Relaxed structures from a DFT study of TiCl4 adsorbed on bare bixbyite Y2O3(111)

They can include metastable forms and reference structures, such as a clean host or a free molecule. Learned potentials proposed many of the starting structures, and made any amorphous part.

A slab (Cl4O72TiY48), relaxed in r2SCAN+rVV10 with the first 40 atoms held:
125
Lattice="14.9658 0 0 -7.4829 12.9608 0 0 0 29" pbc="T T F"
O -0.028 6.558 5
O -1.793 9.699 5
O 1.81 9.658 5.001
O 3.585 6.307 5.317
O -3.818 6.697 5.316
O 0.222 12.912 5.317
O 9.199 3.11 5.449
O 7.665 6.412 5.45
O 10.955 0.029 5.457
O 5.573 3.434 5.451
O 2.027 3.454 5.459
O 9.457 9.473 5.458
Y 7.277 2.026 5.811
Y 9.565 5.29 5.811
Y 5.596 5.64 5.811
Y -0.003 8.639 5.75
Y -1.866 5.791 5.893
Y 3.393 8.45 5.894
Y -1.538 11.675 5.894
Y 11.103 2.109 6.04
Y 3.754 2.286 6.041
Y 1.62 5.535 6.039
Y 7.582 8.562 6.041
Y -3.504 8.785 6.039
Y 1.873 11.597 6.039
Y 0.318 2.337 6.259
Y -5.621 11.512 6.259
Y 5.294 12.068 6.259
O 1.976 0.774 6.368
O 13.301 1.325 6.368
O 7.161 10.857 6.368
O 5.379 0.816 6.641
O 11.563 4.25 6.64
O 5.496 7.889 6.642
O -0.355 4.382 6.806
O 3.86 10.463 6.805
O -3.515 11.072 6.805
O -1.696 7.598 7.076
O 1.743 7.694 7.076
O -0.058 10.624 7.076
O 7.559 2.283 7.975
O 5.691 5.268 7.974
O 9.214 5.397 7.98
O 11.003 1.901 8.215
O 3.625 2.482 8.211
O 7.821 8.573 8.214
O 0.286 2.115 8.447
O 2.015 5.131 8.364
O -4.048 8.65 8.358
O -5.818 11.65 8.443
O 2.036 12.146 8.356
O 5.5 12.146 8.443
Y 2.131 0.881 8.837
Y 5.579 1.338 8.811
Y 11.022 4.16 8.809
Y 5.864 7.441 8.811
Y 7.165 10.661 8.816
Y 13.132 1.406 8.857
Y 0.003 4.34 9.045
Y 7.494 4.309 9.018
Y -3.751 10.788 9.019
Y 3.718 10.794 9.013
Y 9.117 1.185 9.232
Y 3.962 4.47 9.199
Y 1.847 7.241 9.211
Y 9.396 7.294 9.226
Y -2.12 7.754 9.213
Y 0.265 10.963 9.179
O -0.271 6.54 9.641
O 1.932 9.485 9.566
O -1.713 9.95 9.595
O -2.005 3.505 9.695
O 5.437 9.448 9.692
O -3.447 12.94 9.675
O 7.144 0.101 9.83
O 11.336 6.152 9.819
O 4.005 6.722 9.842
O 7.427 6.348 10.048
O 5.756 3.233 10.053
O 9.293 3.357 10.062
O 13.172 0.917 10.983
O 1.686 1.054 10.966
O 7.508 10.95 10.964
O -3.993 10.515 11.237
O 0.379 4.287 11.265
O 3.643 11.022 11.266
O 9.488 0.714 11.393
O 3.405 4.368 11.381
O 9.577 7.82 11.411
O 1.779 7.367 11.528
O 0.251 10.778 11.531
O -1.976 7.857 11.643
Y 2.014 9.62 11.755
Y -1.883 10.076 11.791
Y -0.263 6.356 11.864
Y 7.391 0.069 12.014
Y -1.632 3.107 12.006
Y 3.812 6.373 12.002
Y 11.235 6.354 11.993
Y 5.653 10.049 11.953
Y -3.984 12.813 11.988
Y 11.535 0.143 12.227
Y 1.854 2.853 12.181
Y 9.387 2.989 12.232
Y 5.422 3.319 12.224
Y 7.7 6.586 12.209
Y 9.012 9.912 12.152
Y 0.001 0.014 12.271
O 5.774 5.513 12.526
O 7.316 2.223 12.577
O -2.002 5.198 12.559
O 9.408 5.191 12.573
O -1.98 12.127 12.562
O 3.821 1.937 12.703
O 11.384 2.302 12.745
O 7.188 8.662 12.685
O 0.012 2.073 13.033
O -5.704 11.892 13.016
O 5.712 11.902 13.018
O 3.845 8.611 13.114
Cl 0.573 8.431 14.165
Cl 2.464 10.953 14.368
Ti 2.977 8.585 14.606
Cl 2.854 6.206 14.679
Cl 4.293 8.828 16.342

A slab (Cl4O72TiY48), relaxed in r2SCAN+rVV10 with the first 40 atoms held:
125
Lattice="14.9658 0 0 -7.4829 12.9608 0 0 0 29" pbc="T T F"
O -0.028 6.558 5
O -1.793 9.699 5
O 1.81 9.658 5.001
O 3.585 6.307 5.317
O -3.818 6.697 5.316
O 0.222 12.912 5.317
O 9.199 3.11 5.449
O 7.665 6.412 5.45
O 10.955 0.029 5.457
O 5.573 3.434 5.451
O 2.027 3.454 5.459
O 9.457 9.473 5.458
Y 7.277 2.026 5.811
Y 9.565 5.29 5.811
Y 5.596 5.64 5.811
Y -0.003 8.639 5.75
Y -1.866 5.791 5.893
Y 3.393 8.45 5.894
Y -1.538 11.675 5.894
Y 11.103 2.109 6.04
Y 3.754 2.286 6.041
Y 1.62 5.535 6.039
Y 7.582 8.562 6.041
Y -3.504 8.785 6.039
Y 1.873 11.597 6.039
Y 0.318 2.337 6.259
Y -5.621 11.512 6.259
Y 5.294 12.068 6.259
O 1.976 0.774 6.368
O 13.301 1.325 6.368
O 7.161 10.857 6.368
O 5.379 0.816 6.641
O 11.563 4.25 6.64
O 5.496 7.889 6.642
O -0.355 4.382 6.806
O 3.86 10.463 6.805
O -3.515 11.072 6.805
O -1.696 7.598 7.076
O 1.743 7.694 7.076
O -0.058 10.624 7.076
O 7.556 2.272 7.973
O 5.676 5.272 7.973
O 9.204 5.384 7.968
O 10.994 1.897 8.21
O 3.627 2.485 8.21
O 7.813 8.584 8.214
O 0.29 2.103 8.439
O 2.016 5.121 8.351
O -4.054 8.662 8.353
O -5.807 11.667 8.435
O 2.027 12.12 8.37
O 5.52 12.15 8.451
Y 2.135 0.88 8.805
Y 5.594 1.344 8.798
Y 13.12 1.416 8.807
Y 11.012 4.184 8.827
Y 5.853 7.459 8.81
Y 7.199 10.666 8.882
Y 0 4.324 9.008
Y 7.48 4.311 9.004
Y -3.757 10.785 9.024
Y 3.732 10.797 9.026
Y 9.111 1.172 9.22
Y 3.952 4.479 9.222
Y 1.831 7.224 9.197
Y 9.387 7.283 9.195
Y -2.138 7.757 9.214
Y 0.268 10.91 9.221
O -0.272 6.509 9.559
O 1.96 9.443 9.607
O -1.739 9.976 9.646
O 4.048 0.005 9.664
O -2.012 3.5 9.674
O 5.467 9.476 9.709
O 7.145 0.06 9.82
O 11.319 6.172 9.845
O 3.972 6.74 9.822
O 9.277 3.357 10.046
O 7.393 6.331 10.031
O 5.751 3.231 10.052
O 13.188 0.925 10.942
O 1.686 0.987 10.961
O 7.643 10.962 11.049
O 0.342 4.247 11.218
O 3.609 11.128 11.244
O 9.512 7.834 11.313
O -4.076 10.634 11.25
O 9.47 0.742 11.385
O 3.385 4.377 11.388
O -1.897 7.841 11.511
O 1.672 7.303 11.656
O 0.276 10.71 11.713
Y -0.319 6.308 11.751
Y 2.162 9.522 11.789
Y -1.964 10.047 11.88
Y -3.914 12.866 11.878
Y 7.398 0.055 11.991
Y -1.664 3.144 11.978
Y 3.851 6.525 11.994
Y 5.608 9.979 12.006
Y 14.857 0.039 12.144
Y 1.839 2.846 12.12
Y -3.744 6.487 12.095
Y 11.531 0.183 12.154
Y 9.365 3.022 12.214
Y 5.394 3.336 12.218
Y 7.667 6.557 12.196
Y 9.077 9.727 12.255
O -1.993 12.167 12.502
O 7.298 2.224 12.567
O -2.048 5.213 12.556
O 9.407 5.223 12.553
O 5.751 5.497 12.576
O 4.001 8.605 12.58
O 3.787 1.932 12.701
O 11.367 2.326 12.706
O 7.226 8.623 12.682
O -0.01 2.064 12.967
O 5.681 11.949 13.018
O -5.676 12.018 13.364
Cl -3.708 8.769 13.88
Ti -5.648 11.951 15.11
Cl 8.397 9.997 15.572
Cl -3.563 12.149 15.778
Cl 0.596 0.611 15.905
